Relaxed structures: Fm-3m Ir(100) on Pnma SrRuO3(010)

4 cells of Ir(100) on 1 of SrRuO3(010), with [01-1] along [100]; the film is strained by +2.7% and +2.1% in the plane and −1.7% along its normal. The learned potential PET-MAD placed the film on the substrate, for up to three pairs of terminations. DFT then relaxed up to 6 Å on each side of the interface, with the rest of the substrate held and the rest of the film rigid, and the same atoms of each slab alone.

The interface (Ir28O18Ru6Sr6), relaxed in r2SCAN+rVV10:
58
Lattice="5.5315 0 0 0 5.5681 0 0 0 38.4" pbc="T T F"
Sr 2.642 0.018 7.668
Sr 5.408 2.766 7.668
O 2.786 3.092 7.668
O 0.02 5.261 7.668
O 3.987 1.23 9.405
O 1.221 1.554 9.405
Ru 0 0 9.63
Ru 2.766 2.784 9.63
O 4.31 4.014 9.855
O 1.545 4.338 9.855
O 5.511 0.307 11.592
O 2.745 2.476 11.592
Sr 0.124 2.802 11.592
Sr 2.889 5.55 11.592
O 4.316 4.008 13.344
O 1.551 4.344 13.344
Ru 5.529 0.014 13.531
Ru 2.763 2.77 13.531
O 3.991 1.235 13.785
O 1.225 1.549 13.785
Sr 5.421 2.794 15.471
O 2.776 3.043 15.523
O 0.01 5.309 15.523
Sr 2.656 5.558 15.471
O 3.792 1.072 17.475
O 1.026 1.711 17.475
Ru 2.729 2.791 17.504
Ru 5.496 5.561 17.504
O 4.441 3.848 17.587
O 1.676 4.504 17.587
Ir 4.043 1.331 19.449
Ir 1.277 1.451 19.449
Ir 4.153 4.124 19.511
Ir 1.387 4.227 19.511
Ir 5.486 0.013 21.332
Ir 2.72 2.769 21.332
Ir 2.725 0.006 21.36
Ir 5.491 2.776 21.36
Ir 1.333 1.398 23.241
Ir 4.098 1.385 23.241
Ir 1.345 4.181 23.234
Ir 4.11 4.17 23.234
Ir 2.721 -0.001 25.118
Ir 5.487 -0.001 25.118
Ir 2.721 2.784 25.118
Ir 5.487 2.784 25.118
Ir 1.339 1.391 27.017
Ir 4.105 1.391 27.017
Ir 1.339 4.175 27.017
Ir 4.105 4.175 27.017
Ir 2.723 2.781 28.916
Ir 5.489 2.781 28.916
Ir 2.723 5.565 28.916
Ir 5.489 5.565 28.916
Ir 1.343 1.387 30.689
Ir 4.109 1.387 30.689
Ir 1.343 4.171 30.689
Ir 4.109 4.171 30.689

The strained slab of Fm-3m Ir(100) alone (Ir28), relaxed in r2SCAN+rVV10:
28
Lattice="5.5315 0 0 0 5.5681 0 0 0 25.6" pbc="T T F"
Ir 1.328 1.389 7.254
Ir 4.093 1.39 7.255
Ir 1.328 4.173 7.254
Ir 4.093 4.174 7.254
Ir 2.711 2.781 9.015
Ir 5.477 2.781 9.015
Ir 2.711 5.565 9.015
Ir 5.477 5.566 9.015
Ir 1.328 1.389 10.921
Ir 4.094 1.389 10.921
Ir 1.328 4.173 10.921
Ir 4.094 4.173 10.921
Ir 2.711 2.782 12.798
Ir 5.476 2.782 12.798
Ir 2.711 5.566 12.798
Ir 5.476 5.566 12.798
Ir 1.329 1.389 14.697
Ir 4.094 1.389 14.697
Ir 1.329 4.173 14.697
Ir 4.094 4.173 14.697
Ir 2.713 2.779 16.596
Ir 5.479 2.779 16.596
Ir 2.713 5.563 16.596
Ir 5.479 5.563 16.596
Ir 1.332 1.385 18.369
Ir 4.098 1.385 18.369
Ir 1.332 4.169 18.369
Ir 4.098 4.169 18.369
